Relaxed crystal structures

CuFeO3 (C2/m), relaxed in r2SCAN+U:
{"group": "C2/m", "cell": {"a": 4.858, "b": 9.168, "c": 4.845, "beta": 106.74}, "sites": [["Fe", "4g", 0, 0.151, 0], ["Cu", "4h", 0, 0.3456, 0.5], ["O", "4i", 0.248, 0, 0.2428], ["O", "8j", 0.2534, 0.304, 0.2507]]}

CuGaO3 (C2/m), relaxed in r2SCAN+U:
{"group": "C2/m", "cell": {"a": 5.26, "b": 8.605, "c": 5.263, "beta": 115.3}, "sites": [["Ga", "4g", 0, 0.1712, 0], ["Cu", "4h", 0, 0.348, 0.5], ["O", "4i", 0.2735, 0, 0.2371], ["O", "8j", 0.3056, 0.3011, 0.247]]}

CuMn2O5 (C2/c), relaxed in r2SCAN+U:
{"group": "C2/c", "cell": {"a": 9.362, "b": 5.149, "c": 7.003, "beta": 112.08}, "sites": [["Cu", "4a", 0, 0, 0], ["Mn", "8f", 0.1255, 0.5009, 0.2102], ["O", "4e", 0, 0.2255, 0.25], ["O", "8f", 0.0886, 0.3643, 0.9415], ["O", "8f", 0.1916, 0.8346, 0.1641]]}
